Relaxed structures from a DFT study of interstitial H near the interface of SiO2 on Si0.5Ge0.5(001) strained to Si

They can include metastable forms and reference structures, such as a clean host or a free molecule. Learned potentials proposed many of the starting structures, and made any amorphous part.

A periodic cell (Ge44H7O69Si89, charge +1), relaxed in r2SCAN:
209
Lattice="10.8886 0 0 0 10.8886 0 0.5626 0.159 30.5215" pbc="T T T"
O 8.361 2.619 0.236
O 2.854 8.135 0.175
Si 1.294 1.201 0.638
Si 4.434 4.08 0.62
Si 1.688 7.054 0.577
Si 3.947 9.303 0.571
Si 7.275 1.456 0.668
Si 7.481 7.311 0.722
Si 9.112 9.074 0.715
Si 9.444 3.741 0.764
Si 2.827 5.363 1.863
Ge 5.617 8.203 1.924
Ge 5.728 2.708 2.038
Si 8.305 5.456 1.955
Ge 0.12 8.209 1.956
Si 2.799 10.853 1.963
Ge 0.115 2.613 2.131
Si 8.28 10.791 2.116
Ge 4.202 1.344 3.335
Ge 4.209 6.747 3.281
Si 1.532 4.058 3.358
Si 7.018 4.11 3.42
Ge 9.697 6.758 3.395
Si 1.487 9.531 3.388
Ge 9.627 1.257 3.514
Si 6.871 9.523 3.461
Si 2.872 8.154 4.739
Si 2.879 2.737 4.779
Ge 0.17 5.372 4.83
Ge 5.566 5.407 4.808
Si 8.299 8.161 4.788
Si 8.32 2.742 4.85
Ge 0.144 10.788 4.91
Ge 5.522 10.867 4.861
Ge 1.54 1.356 6.205
Ge 6.954 1.367 6.223
Si 4.193 4.067 6.203
Si 9.665 4.051 6.236
Ge 1.558 6.792 6.191
Ge 6.968 6.794 6.206
Si 4.151 9.489 6.206
Si 9.607 9.469 6.245
Ge 5.58 2.757 7.649
Si 2.87 5.406 7.637
Si 8.304 5.392 7.622
Ge 0.147 8.151 7.636
Ge 5.568 8.187 7.633
Si 2.839 10.836 7.632
Si 8.286 10.85 7.642
Ge 0.153 2.722 7.664
Ge 4.175 1.351 9.004
Si 1.543 4.067 9.038
Si 6.977 4.082 9.044
Ge 9.643 6.76 9.023
Si 1.503 9.514 9.035
Si 6.94 9.531 9.037
Ge 9.626 1.338 9.056
Ge 4.195 6.794 9.053
Si 8.29 8.16 10.402
Ge 5.55 10.885 10.45
Si 2.881 2.736 10.455
Si 8.295 2.746 10.479
Ge 5.601 5.409 10.478
Ge 11.034 5.378 10.455
Si 2.845 8.197 10.461
Ge 11.02 10.834 10.481
Ge 1.531 6.773 11.848
Si 9.587 9.477 11.814
Si 4.161 9.569 11.85
Ge 1.552 1.351 11.852
Ge 6.902 1.402 11.874
Si 4.216 4.066 11.864
Si 9.655 4.065 11.876
Ge 6.998 6.81 11.871
Ge 10.947 8.114 13.221
Ge 5.576 8.245 13.213
Si 8.212 10.805 13.179
Ge 11.06 2.725 13.274
Si 2.906 5.41 13.264
Si 8.338 5.415 13.299
Si 2.86 10.888 13.332
Ge 5.554 2.793 13.388
Ge 9.588 1.253 14.505
Ge 4.258 6.849 14.629
Si 1.45 9.446 14.555
Si 1.581 4.078 14.654
Si 6.905 9.549 14.675
Ge 4.163 1.395 14.829
Si 7.011 4.155 14.752
Ge 9.631 6.782 14.772
Si 10.928 10.731 15.868
Si 8.367 2.663 15.978
Si 2.793 8.17 15.969
Ge 11.122 5.386 16.105
Ge 5.815 5.73 16.133
Si 8.253 8.248 16.089
Si 3.018 3.003 16.227
Ge 5.605 10.887 16.195
O 1.071 0.913 16.551
Si 10.074 3.611 17.258
Si 7.306 1.174 17.441
Si 4.235 4.607 17.368
Si 1.826 6.587 17.405
Si 3.958 9.601 17.365
Si 9.436 9.761 17.38
Si 0.801 2.003 17.729
O 2.295 2.659 17.706
Ge 6.934 7.209 17.782
O 3.066 5.639 17.901
O 8.406 10.935 17.907
H 3.027 10.566 18.014
O 5.021 3.971 18.632
H 9.645 4.009 18.608
O 6.812 2.026 18.73
O 1.116 7.225 18.712
O 10.005 8.965 18.684
Si 5.319 8.577 18.919
O 11.212 1.202 19.037
Si 6.336 3.425 19.401
O 7.556 4.503 19.375
O 9.604 6.422 19.428
Si 10.643 7.679 19.458
Si 8.022 6.049 19.641
O 5.896 9.903 19.699
O 4.764 7.542 20.057
Si 10.953 1.255 20.644
O 5.886 3.157 20.901
O 11.044 8.149 20.939
O 9.366 1.22 21.001
O 0.745 2.624 21.132
O 7.726 6.394 21.192
Si 5.634 10.466 21.219
O 0.726 10.783 21.233
O 4.663 0.862 21.284
O 3.312 3.054 21.551
Si 4.565 7.72 21.678
Si 4.758 2.402 21.782
O 7.06 10.931 21.768
O 1.601 5.001 21.933
Si 10.937 9.46 21.895
O 3.046 7.296 22.014
O 4.892 9.269 22.017
Si 8.601 0.29 22.117
Si 1.814 3.383 22.079
O 9.359 9.745 22.114
O 5.561 6.777 22.509
Si 7.054 6.185 22.672
Si 2.336 6.11 22.862
O 6.989 4.619 23.07
O 5.284 2.568 23.302
O 0.787 9.185 23.285
O 8.714 0.996 23.54
O 1.53 2.826 23.562
O 3.493 5.302 23.652
O 7.855 6.974 23.813
O 1.333 6.727 23.956
Si 6.279 3.583 24.102
H 1.992 3.199 24.322
Si 0.683 8.111 24.488
H 6.449 9.325 24.613
O 7.36 2.744 24.932
O 10.056 7.829 24.873
Si 8.169 1.335 25.027
O 5.404 4.44 25.166
Si 3.952 5.131 25.183
Si 8.6 7.255 25.23
O 7.293 0.208 25.7
O 2.819 4.134 25.804
O 1.46 8.701 25.755
O 9.518 1.593 25.89
O 8.784 5.802 25.984
O 3.985 6.519 25.971
Si 6.742 9.526 26.077
O 7.878 8.289 26.216
O 5.241 8.829 26.465
H 2.946 10.555 26.623
O 0.834 2.703 26.752
Si 2.155 9.393 27.031
Si 10.207 2.281 27.141
Si 2.121 3.57 27.138
Si 4.444 7.616 27.082
O 9.399 3.639 27.54
Si 9.003 5.215 27.463
O 3.081 8.245 27.735
O 6.877 10.05 27.804
O 3.181 2.618 27.888
O 5.394 4.098 27.965
O 1.726 4.813 28.096
O 1.012 9.916 28.07
O 10.229 6.05 28.18
O 5.301 6.766 28.193
O 5.43 1.412 28.263
O 7.645 5.421 28.323
O 10.307 1.197 28.368
Si 4.646 2.776 28.53
Si 6.067 5.425 28.625
Si 6.214 11 28.858
Si 0.616 5.523 29.015
Si 10.954 10.763 29.042
O 9.846 9.75 29.689
O 1.382 6.703 29.823
H 7.745 7.259 29.815
O 5.117 10.184 29.794
O 7.282 0.792 29.927
O 4.449 3.081 30.131
O 10.934 4.429 30.073
H 2.435 2.244 30.153
O 5.881 5.293 30.26
O 0.88 0.31 30.391

A periodic cell (Ge44H7O69Si89, charge +1), relaxed in r2SCAN:
209
Lattice="10.8886 0 0 0 10.8886 0 0.5626 0.159 30.5215" pbc="T T T"
O 2.871 8.175 0.117
O 8.388 2.684 0.245
Si 4.401 4.159 0.646
Si 1.698 7.103 0.582
Si 3.943 9.335 0.619
Si 1.33 1.251 0.71
Si 9.14 9.116 0.746
Si 7.294 1.56 0.767
Si 9.459 3.801 0.826
Si 7.507 7.362 0.758
Si 2.806 5.417 1.87
Ge 5.628 8.247 1.936
Si 8.324 5.509 1.989
Ge 0.145 8.246 1.958
Si 2.823 10.889 2.002
Ge 5.726 2.807 2.052
Si 8.29 10.836 2.116
Ge 0.124 2.661 2.164
Ge 4.216 6.784 3.304
Ge 4.227 1.396 3.363
Si 1.545 4.102 3.397
Ge 9.723 6.804 3.425
Si 1.498 9.565 3.426
Ge 9.638 1.285 3.547
Si 7.031 4.174 3.467
Si 6.888 9.568 3.481
Si 2.885 8.19 4.741
Si 2.898 2.779 4.788
Si 8.334 2.778 4.848
Ge 5.567 5.449 4.827
Si 8.316 8.205 4.79
Ge 0.18 5.411 4.852
Ge 0.156 10.825 4.924
Ge 5.542 10.909 4.872
Ge 1.56 1.395 6.223
Ge 6.977 1.407 6.243
Si 4.207 4.097 6.234
Ge 1.58 6.83 6.214
Ge 6.986 6.837 6.22
Si 4.165 9.522 6.219
Si 9.674 4.079 6.255
Si 9.623 9.499 6.267
Si 2.881 5.434 7.64
Si 8.311 5.42 7.617
Ge 0.16 8.183 7.639
Ge 5.588 8.224 7.631
Si 2.85 10.866 7.627
Si 8.301 10.877 7.641
Ge 0.171 2.754 7.663
Ge 5.598 2.785 7.654
Ge 4.194 1.369 9.013
Ge 9.661 6.778 9.028
Si 1.522 9.54 9.046
Ge 9.646 1.359 9.063
Si 1.559 4.092 9.052
Si 6.997 4.107 9.059
Ge 4.216 6.82 9.057
Si 6.96 9.559 9.05
Si 2.899 2.755 10.444
Si 2.867 8.22 10.45
Si 8.311 8.18 10.392
Ge 5.563 10.901 10.446
Si 8.319 2.765 10.47
Ge 5.614 5.429 10.47
Ge 11.044 5.393 10.451
Ge 11.036 10.854 10.476
Ge 1.553 6.788 11.841
Si 9.608 9.49 11.815
Ge 1.575 1.366 11.853
Ge 6.927 1.411 11.871
Si 4.233 4.082 11.866
Si 9.678 4.074 11.883
Ge 7.019 6.824 11.866
Si 4.182 9.582 11.857
Ge 10.973 8.126 13.205
Ge 5.598 8.253 13.2
Si 8.233 10.815 13.172
Ge 11.085 2.735 13.265
Si 2.918 5.42 13.254
Si 8.353 5.424 13.283
Si 2.876 10.897 13.324
Ge 5.573 2.801 13.368
Ge 9.62 1.252 14.503
Ge 4.274 6.86 14.623
Si 1.467 9.451 14.557
Si 1.608 4.08 14.658
Si 7.036 4.148 14.735
Si 6.928 9.548 14.67
Ge 4.184 1.406 14.823
Ge 9.661 6.782 14.754
Si 10.948 10.726 15.867
Si 8.39 2.663 15.964
Si 2.805 8.17 15.972
Ge 11.14 5.386 16.094
Ge 5.817 5.698 16.109
Si 8.296 8.249 16.071
Si 3.037 3 16.228
Ge 5.635 10.9 16.175
O 1.096 0.892 16.578
Si 10.089 3.611 17.254
Si 3.986 9.616 17.348
Si 7.336 1.172 17.42
Si 4.243 4.606 17.372
Si 1.837 6.578 17.4
Si 9.455 9.759 17.382
Si 0.82 2.005 17.721
O 2.312 2.658 17.724
Ge 6.963 7.175 17.738
O 3.083 5.643 17.93
O 8.425 10.932 17.933
H 3.092 10.551 18.088
H 9.653 4.006 18.608
O 6.831 2.018 18.732
O 5.028 3.995 18.674
O 1.114 7.187 18.735
O 10.005 8.963 18.722
Si 5.37 8.553 18.839
O 0.37 1.191 19.053
Si 6.338 3.403 19.399
O 7.552 4.488 19.492
O 9.592 6.425 19.539
Si 10.65 7.67 19.462
Si 8.004 6.052 19.633
O 5.965 9.813 19.744
O 4.767 7.507 20.008
Si 10.963 1.21 20.63
O 5.875 3.071 20.905
O 9.373 1.149 20.995
O 11.082 8.124 20.962
O 0.704 2.581 21.194
O 7.654 6.414 21.23
Si 5.7 10.378 21.233
O 4.683 0.737 21.34
O 0.749 10.762 21.274
O 3.302 2.947 21.56
Si 4.522 7.692 21.571
Si 4.757 2.3 21.763
Si 10.982 9.425 21.915
O 7.09 10.857 21.863
O 1.632 4.913 22.008
O 3.034 7.25 21.993
Si 8.645 0.242 22.132
Si 1.817 3.28 22.109
O 5.02 9.132 22.074
O 9.406 9.704 22.194
O 5.428 6.54 22.474
Si 7.075 6.081 22.683
Si 2.316 6.08 22.861
H 4.723 5.953 23.017
O 7.003 4.537 23.131
O 5.252 2.504 23.3
O 0.848 9.128 23.311
O 8.77 0.992 23.549
O 1.568 2.734 23.602
O 3.624 5.38 23.627
O 7.632 6.981 23.888
O 1.386 6.674 24.01
Si 6.25 3.47 24.128
H 1.995 3.134 24.366
Si 0.657 8.049 24.494
O 9.996 7.702 24.671
Si 8.143 1.206 25.015
O 7.268 2.575 24.981
O 5.384 4.373 25.161
Si 3.97 5.129 25.232
Si 8.571 7.225 25.213
O 7.219 10.811 25.408
O 2.751 4.223 25.767
O 4.092 6.583 25.879
O 1.284 8.575 25.862
O 9.372 1.423 26.033
O 8.711 5.818 26.006
O 7.982 8.39 26.169
O 5.462 8.849 26.214
H 2.78 10.573 26.287
Si 6.905 9.582 26.43
O 0.789 2.704 26.652
Si 4.577 7.704 26.963
Si 2.125 9.442 26.951
Si 2.057 3.586 27.111
Si 10.189 2.246 27.157
O 9.379 3.623 27.463
Si 8.993 5.202 27.49
O 3.262 8.431 27.556
O 3.172 2.657 27.803
O 5.302 4.219 27.914
O 6.939 10.213 27.919
O 1.662 4.816 28.06
O 10.222 6.053 28.146
O 5.452 6.892 28.059
O 1.118 9.995 28.082
O 5.426 1.502 28.247
O 7.633 5.377 28.334
O 10.386 1.22 28.394
Si 4.607 2.868 28.522
Si 6.054 5.489 28.625
Si 6.181 0.27 29.003
Si 0.607 5.562 29.041
Si 11.03 10.788 29.105
O 9.911 9.763 29.681
O 1.424 6.75 29.765
H 7.772 7.298 29.846
O 5.108 10.244 29.801
O 7.272 0.941 29.974
O 4.439 3.17 30.1
O 10.916 4.486 30.082
H 2.455 2.268 30.189
O 5.787 5.402 30.22
O 0.944 0.338 30.427

A periodic cell (Ge44H7O69Si89, charge +1), relaxed in r2SCAN:
209
Lattice="10.8886 0 0 0 10.8886 0 0.5626 0.159 30.5215" pbc="T T T"
O 2.855 8.162 0.117
O 8.375 2.673 0.243
Si 4.39 4.157 0.64
Si 1.682 7.092 0.587
Si 3.925 9.318 0.634
Si 1.326 1.237 0.712
Si 9.138 9.104 0.745
Si 7.281 1.552 0.77
Si 9.444 3.787 0.837
Si 7.5 7.351 0.759
Si 2.79 5.401 1.869
Ge 5.617 8.229 1.941
Si 8.313 5.499 1.997
Ge 0.135 8.236 1.968
Si 2.812 10.877 2.013
Ge 5.717 2.808 2.052
Si 8.278 10.824 2.113
Ge 0.106 2.636 2.168
Ge 4.202 6.767 3.307
Ge 4.219 1.391 3.364
Si 1.53 4.085 3.396
Ge 9.712 6.793 3.432
Si 1.487 9.555 3.436
Si 7.021 4.165 3.476
Si 6.878 9.555 3.482
Ge 9.62 1.269 3.555
Si 2.875 8.177 4.746
Si 2.888 2.768 4.79
Ge 5.555 5.438 4.833
Si 8.305 8.195 4.794
Si 8.322 2.767 4.855
Ge 0.171 5.398 4.854
Ge 0.143 10.814 4.931
Ge 5.535 10.901 4.872
Ge 1.55 1.385 6.226
Ge 6.966 1.397 6.25
Si 4.195 4.086 6.239
Ge 1.57 6.818 6.217
Ge 6.974 6.827 6.224
Si 4.157 9.513 6.219
Si 9.665 4.068 6.26
Si 9.611 9.487 6.273
Si 2.872 5.425 7.644
Si 8.301 5.411 7.62
Ge 0.151 8.172 7.643
Ge 5.579 8.216 7.634
Si 2.841 10.856 7.628
Si 8.292 10.868 7.646
Ge 0.162 2.745 7.667
Ge 5.587 2.776 7.658
Ge 4.183 1.36 9.016
Ge 9.652 6.768 9.032
Si 1.513 9.531 9.049
Ge 9.638 1.35 9.067
Si 1.551 4.083 9.056
Si 6.987 4.098 9.062
Ge 4.208 6.811 9.061
Si 6.951 9.551 9.054
Si 2.891 2.747 10.448
Si 8.304 8.172 10.395
Ge 5.555 10.894 10.449
Si 8.311 2.758 10.472
Ge 5.607 5.422 10.474
Ge 11.037 5.384 10.454
Si 2.86 8.212 10.452
Ge 11.029 10.846 10.48
Ge 1.546 6.78 11.844
Si 9.601 9.482 11.819
Ge 1.566 1.36 11.858
Ge 6.919 1.404 11.873
Si 4.226 4.074 11.869
Si 9.67 4.067 11.886
Ge 7.013 6.817 11.87
Si 4.175 9.575 11.859
Ge 10.966 8.117 13.208
Ge 5.595 8.25 13.201
Si 8.226 10.808 13.175
Ge 11.075 2.73 13.27
Si 2.913 5.413 13.257
Si 8.349 5.418 13.287
Si 2.87 10.891 13.325
Ge 5.568 2.795 13.372
Ge 9.61 1.247 14.507
Ge 4.275 6.854 14.62
Si 1.462 9.443 14.554
Si 1.599 4.077 14.662
Si 7.032 4.143 14.739
Si 6.922 9.544 14.675
Ge 4.179 1.399 14.824
Ge 9.655 6.776 14.76
Si 10.944 10.721 15.862
Si 8.383 2.658 15.973
Si 2.808 8.167 15.965
Ge 11.137 5.385 16.105
Ge 5.82 5.699 16.11
Si 8.289 8.245 16.076
Si 3.032 2.993 16.224
Ge 5.628 10.895 16.181
O 1.098 0.887 16.564
Si 10.091 3.6 17.256
Si 7.328 1.166 17.431
Si 4.241 4.601 17.36
Si 1.845 6.581 17.397
Si 3.984 9.606 17.351
Si 9.453 9.758 17.38
Si 0.821 1.992 17.716
O 2.313 2.647 17.721
Ge 6.955 7.18 17.751
O 3.084 5.637 17.922
O 8.421 10.928 17.934
H 3.081 10.543 18.079
H 9.664 3.982 18.617
O 5.029 3.978 18.651
O 1.141 7.215 18.729
O 10.01 8.965 18.717
O 6.826 2.004 18.752
Si 5.352 8.545 18.86
O 0.363 1.166 19.039
Si 6.335 3.404 19.39
Si 10.666 7.672 19.448
O 7.558 4.482 19.46
O 9.626 6.411 19.482
Si 8.044 6.034 19.615
O 5.958 9.819 19.739
O 4.759 7.514 20.021
Si 10.954 1.201 20.616
O 5.868 3.129 20.908
O 9.36 1.131 20.977
O 11.059 8.118 20.959
O 0.687 2.573 21.17
Si 5.676 10.383 21.227
O 4.702 0.775 21.31
O 7.797 6.333 21.256
O 0.736 10.755 21.271
O 3.281 2.933 21.555
Si 4.544 7.666 21.609
Si 4.751 2.331 21.753
O 1.61 4.935 21.888
Si 10.971 9.419 21.91
O 7.078 10.827 21.873
O 3.04 7.251 22
Si 8.63 0.237 22.12
Si 1.792 3.314 22.07
O 4.97 9.165 22.069
O 9.397 9.7 22.211
O 5.516 6.653 22.456
Si 6.972 6.022 22.579
Si 2.349 6.03 22.811
O 7.07 4.553 23.193
O 5.269 2.519 23.286
O 0.83 9.122 23.313
O 8.75 1.003 23.533
O 1.504 2.818 23.578
O 3.51 5.214 23.593
O 1.371 6.632 23.943
O 7.502 7.062 23.963
H 6.81 7.745 24.035
Si 6.241 3.479 24.143
H 1.964 3.217 24.324
Si 0.669 7.989 24.443
O 9.982 7.623 24.588
Si 8.144 1.215 25.003
O 7.253 2.57 24.998
Si 3.939 5.112 25.14
O 5.377 4.381 25.164
Si 8.643 7.226 25.316
O 7.239 10.798 25.411
O 2.774 4.214 25.814
O 4.077 6.592 25.765
O 1.223 8.487 25.858
O 9.38 1.415 26.016
O 8.696 5.793 26.02
O 5.538 8.78 26.124
O 8.052 8.418 26.203
H 2.682 10.537 26.164
Si 6.92 9.59 26.444
O 0.783 2.705 26.66
Si 4.578 7.669 26.869
Si 2.093 9.405 26.887
Si 2.061 3.577 27.124
Si 10.194 2.222 27.152
O 9.358 3.586 27.474
Si 8.979 5.157 27.519
O 3.296 8.452 27.462
O 3.144 2.624 27.839
O 5.294 4.176 27.908
O 6.904 10.185 27.934
O 5.433 6.851 27.979
O 1.655 4.799 28.084
O 10.206 6.026 28.145
O 1.12 9.955 28.05
O 5.405 1.472 28.244
O 7.61 5.357 28.333
O 10.387 1.182 28.376
Si 4.59 2.84 28.528
Si 6.021 5.464 28.599
Si 6.157 0.256 29.021
Si 0.597 5.547 29.051
Si 11.047 10.756 29.086
O 9.928 9.74 29.677
O 1.4 6.749 29.768
H 7.762 7.282 29.847
O 5.091 10.231 29.819
O 7.259 0.93 29.974
O 4.448 3.145 30.107
O 10.896 4.48 30.093
H 2.456 2.287 30.223
O 5.74 5.413 30.193
O 0.981 0.318 30.389

A periodic cell (Ge44H7O69Si89, charge +1), relaxed in r2SCAN:
209
Lattice="10.8886 0 0 0 10.8886 0 0.5626 0.159 30.5215" pbc="T T T"
O 2.86 8.155 0.134
O 8.375 2.661 0.251
Si 4.395 4.146 0.638
Si 1.69 7.081 0.594
Si 3.93 9.316 0.633
Si 1.317 1.236 0.715
Si 7.28 1.537 0.767
Si 9.442 3.777 0.842
Si 7.496 7.342 0.763
Si 9.132 9.095 0.752
Si 2.797 5.392 1.874
Ge 5.617 8.224 1.945
Si 8.308 5.489 1.999
Ge 0.134 8.225 1.967
Si 2.807 10.872 2.009
Ge 5.717 2.793 2.051
Si 8.275 10.815 2.12
Ge 0.104 2.632 2.178
Ge 4.203 6.761 3.31
Ge 4.215 1.382 3.363
Si 1.531 4.079 3.4
Ge 9.709 6.785 3.431
Si 1.485 9.546 3.434
Si 7.018 4.153 3.475
Si 6.875 9.547 3.487
Ge 9.618 1.26 3.56
Si 2.873 8.17 4.745
Si 2.886 2.76 4.792
Ge 5.553 5.428 4.833
Si 8.303 8.186 4.796
Si 8.319 2.758 4.857
Ge 0.169 5.391 4.855
Ge 0.142 10.803 4.932
Ge 5.529 10.892 4.873
Ge 1.547 1.376 6.226
Ge 6.961 1.388 6.249
Si 4.192 4.078 6.239
Ge 1.567 6.81 6.217
Ge 6.972 6.817 6.224
Si 4.152 9.504 6.221
Si 9.662 4.06 6.26
Si 9.608 9.478 6.274
Si 2.867 5.416 7.644
Si 8.298 5.402 7.621
Ge 0.147 8.163 7.643
Ge 5.575 8.207 7.633
Si 2.837 10.847 7.629
Si 8.287 10.859 7.645
Ge 0.159 2.736 7.666
Ge 5.583 2.767 7.658
Ge 4.179 1.352 9.016
Ge 9.648 6.76 9.032
Si 1.508 9.522 9.049
Ge 9.633 1.342 9.065
Si 1.546 4.074 9.055
Si 6.983 4.089 9.061
Ge 4.203 6.803 9.06
Si 6.946 9.541 9.054
Si 2.886 2.738 10.447
Si 8.299 8.164 10.394
Ge 5.55 10.885 10.447
Si 8.306 2.748 10.472
Ge 5.601 5.412 10.472
Ge 11.031 5.374 10.453
Si 2.853 8.202 10.451
Ge 11.022 10.837 10.478
Ge 1.539 6.771 11.842
Si 9.594 9.474 11.818
Ge 1.559 1.351 11.855
Ge 6.915 1.394 11.873
Si 4.221 4.065 11.867
Si 9.664 4.058 11.884
Ge 7.007 6.807 11.867
Si 4.167 9.567 11.856
Ge 10.958 8.107 13.205
Ge 5.586 8.24 13.194
Si 8.222 10.8 13.177
Ge 11.069 2.721 13.268
Si 2.907 5.404 13.254
Si 8.342 5.407 13.284
Si 2.861 10.881 13.323
Ge 5.562 2.785 13.369
Ge 9.604 1.241 14.511
Ge 4.265 6.848 14.616
Si 1.45 9.436 14.552
Si 1.592 4.067 14.658
Si 7.024 4.133 14.736
Si 6.913 9.531 14.668
Ge 4.168 1.392 14.82
Ge 9.646 6.767 14.758
Si 10.934 10.71 15.866
Si 8.377 2.654 15.976
Si 2.792 8.156 15.962
Ge 11.131 5.376 16.099
Ge 5.808 5.69 16.101
Si 8.275 8.232 16.073
Si 3.023 2.984 16.223
Ge 5.623 10.888 16.172
O 1.094 0.859 16.584
Si 10.089 3.594 17.254
Si 3.972 9.601 17.339
Si 7.321 1.154 17.424
Si 4.234 4.592 17.355
Si 1.835 6.568 17.397
Si 9.44 9.742 17.377
Si 0.813 1.985 17.714
O 2.307 2.636 17.722
Ge 6.963 7.143 17.752
O 3.082 5.633 17.927
O 8.406 10.91 17.937
H 3.087 10.525 18.106
O 5.026 3.97 18.646
H 9.68 3.973 18.62
O 1.128 7.198 18.73
O 9.996 8.948 18.714
O 6.801 1.971 18.756
Si 5.347 8.511 18.817
O 11.233 1.183 19.048
Si 6.337 3.393 19.377
O 7.568 4.454 19.428
Si 10.648 7.653 19.447
O 9.61 6.395 19.482
Si 8.028 6.011 19.64
O 5.946 9.778 19.747
O 4.75 7.527 20.03
Si 10.94 1.201 20.625
O 5.871 3.111 20.893
O 9.347 1.128 20.996
O 11.055 8.109 20.952
Si 5.71 10.49 21.14
O 0.674 2.567 21.197
O 7.731 6.327 21.23
O 4.676 0.801 21.319
O 0.728 10.747 21.257
O 3.264 2.972 21.508
Si 4.522 7.536 21.597
Si 4.73 2.388 21.754
Si 10.967 9.407 21.904
O 7.072 10.816 21.873
O 1.569 4.932 21.953
O 3.014 7.235 22.017
O 4.812 9.233 22.024
Si 8.641 0.229 22.148
Si 1.782 3.311 22.089
O 9.395 9.691 22.207
O 5.555 6.742 22.5
Si 7.057 6.118 22.687
H 4.3 9.569 22.776
Si 2.303 6.03 22.875
O 6.978 4.565 23.142
O 5.216 2.538 23.288
O 0.862 9.131 23.286
O 8.73 0.981 23.556
O 1.576 2.759 23.587
O 3.499 5.248 23.626
O 7.742 6.977 23.868
O 1.339 6.67 23.983
Si 6.216 3.514 24.129
H 1.99 3.19 24.343
Si 0.685 8.062 24.491
O 10.031 7.785 24.771
Si 8.099 1.213 25.024
O 7.22 2.573 24.963
O 5.353 4.379 25.184
Si 3.925 5.12 25.181
Si 8.602 7.229 25.226
O 7.183 10.805 25.412
O 2.748 4.199 25.81
O 4.033 6.587 25.831
O 1.402 8.622 25.799
O 9.333 1.43 26.034
O 8.747 5.821 26.018
O 7.954 8.373 26.176
O 5.435 8.833 26.177
Si 6.879 9.561 26.427
H 2.838 10.611 26.382
O 0.777 2.673 26.663
Si 4.556 7.671 26.926
Si 2.161 9.449 26.97
Si 2.048 3.557 27.128
Si 10.173 2.232 27.16
O 9.378 3.613 27.479
Si 8.994 5.194 27.501
O 3.276 8.418 27.578
O 3.149 2.618 27.836
O 5.3 4.174 27.917
O 6.908 10.177 27.922
O 5.443 6.851 28.006
O 1.643 4.777 28.089
O 1.095 9.958 28.068
O 5.409 1.468 28.249
O 10.212 6.04 28.182
O 7.623 5.36 28.329
O 10.36 1.187 28.385
Si 4.594 2.836 28.528
Si 6.04 5.46 28.603
Si 6.165 0.242 29.009
Si 0.599 5.537 29.063
Si 11.02 10.764 29.096
O 9.908 9.743 29.691
O 1.42 6.728 29.78
O 5.096 10.223 29.818
H 7.759 7.275 29.852
O 7.262 0.914 29.974
O 4.441 3.139 30.109
O 10.91 4.468 30.114
H 2.448 2.283 30.225
O 5.761 5.395 30.202
O 0.954 0.327 30.402
